Relaxed crystal structures

CoTi4S8 (C2/m), relaxed in r2SCAN:
{"group": "C2/m", "cell": {"a": 11.38, "b": 6.829, "c": 8.179, "beta": 133.77}, "sites": [["Co", "2a", 0, 0, 0], ["Ti", "4h", 0, 0.258, 0.5], ["Ti", "4i", 0.2565, 0, 0.0051], ["S", "4i", 0.0359, 0, 0.329], ["S", "4i", 0.4562, 0, 0.666], ["S", "8j", 0.2067, 0.2465, 0.1669]]}

Co2FeS4 (Imma), relaxed in r2SCAN:
{"group": "Imma", "cell": {"a": 6.849, "b": 6.704, "c": 9.676}, "sites": [["Fe", "4a", 0, 0, 0], ["Co", "4d", 0.25, 0.25, 0.75], ["Co", "4e", 0, 0.25, 0.3783], ["S", "8h", 0, 0.9773, 0.2467], ["S", "8i", 0.2448, 0.25, 0.9864]]}

Co3V3S8 (R-3m), relaxed in r2SCAN:
{"group": "R-3m", "cell": {"a": 6.861, "c": 17.345}, "sites": [["Co", "3a", 0, 0, 0], ["Co", "6c", 0, 0, 0.3746], ["V", "9d", 0.5, 0, 0.5], ["S", "6c", 0, 0, 0.2441], ["S", "18h", 0.1534, 0.8466, 0.0807]]}

CoTiVS4 (Imma), relaxed in r2SCAN:
{"group": "Imma", "cell": {"a": 7.026, "b": 7.167, "c": 9.882}, "sites": [["V", "4a", 0, 0, 0], ["Ti", "4d", 0.25, 0.25, 0.75], ["Co", "4e", 0, 0.25, 0.3764], ["S", "8h", 0, 0.9898, 0.2471], ["S", "8i", 0.236, 0.25, 0.9971]]}

CoVS2 (P3m1), relaxed in r2SCAN:
{"group": "P3m1", "cell": {"a": 3.638, "c": 5.896}, "sites": [["V", "1a", 0, 0, 0], ["Co", "1b", "1/3", "2/3", 0.5725], ["S", "1b", "1/3", "2/3", 0.1949], ["S", "1c", "2/3", "1/3", 0.7209]]}

Co4Fe3S8 (P222), relaxed in r2SCAN:
{"group": "P222", "cell": {"a": 5.172, "b": 5.232, "c": 10.545}, "sites": [["Co", "1e", 0.5, 0.5, 0], ["Co", "2s", 0, 0.5, 0.2466], ["Co", "1d", 0, 0, 0.5], ["Fe", "2r", 0.5, 0, 0.2383], ["Fe", "1h", 0.5, 0.5, 0.5], ["S", "4u", 0.2522, 0.2542, 0.1247], ["S", "4u", 0.247, 0.7551, 0.3732]]}

CoTiVS4 (Cm), relaxed in r2SCAN:
{"group": "Im", "cell": {"a": 5.966, "b": 3.433, "c": 11.214, "beta": 90.86}, "sites": [["Co", "2a", 0, 0, 0], ["V", "2a", 0.9756, 0, 0.248], ["Ti", "2a", 0.0275, 0, 0.7367], ["S", "2a", 0.3385, 0, 0.3608], ["S", "2a", 0.6569, 0, 0.6248], ["S", "2a", 0.326, 0, 0.876], ["S", "2a", 0.6668, 0, 0.1087]]}

CoMo2S4 (C2/m), relaxed in r2SCAN:
{"group": "I2/m", "cell": {"a": 5.901, "b": 3.258, "c": 11.524, "beta": 91.95}, "sites": [["Co", "2a", 0, 0, 0], ["Mo", "4i", 0.9436, 0, 0.2562], ["S", "4i", 0.3399, 0, 0.3629], ["S", "4i", 0.3353, 0, 0.8964]]}

CoTiVS4 (P-1), relaxed in r2SCAN:
{"group": "P-1", "cell": {"a": 5.971, "b": 6.845, "c": 6.606, "alpha": 104.89, "beta": 117.28, "gamma": 89.65}, "sites": [["Co", "2i", 0.0121, 0.2554, 0.0154], ["V", "2i", 0.2304, 0.3728, 0.5066], ["Ti", "2i", 0.2413, 0.8664, 0.516], ["S", "2i", 0.7077, 0.4374, 0.7382], ["S", "2i", 0.7082, 0.9376, 0.74], ["S", "2i", 0.2048, 0.1858, 0.7594], ["S", "2i", 0.2155, 0.688, 0.7677]]}
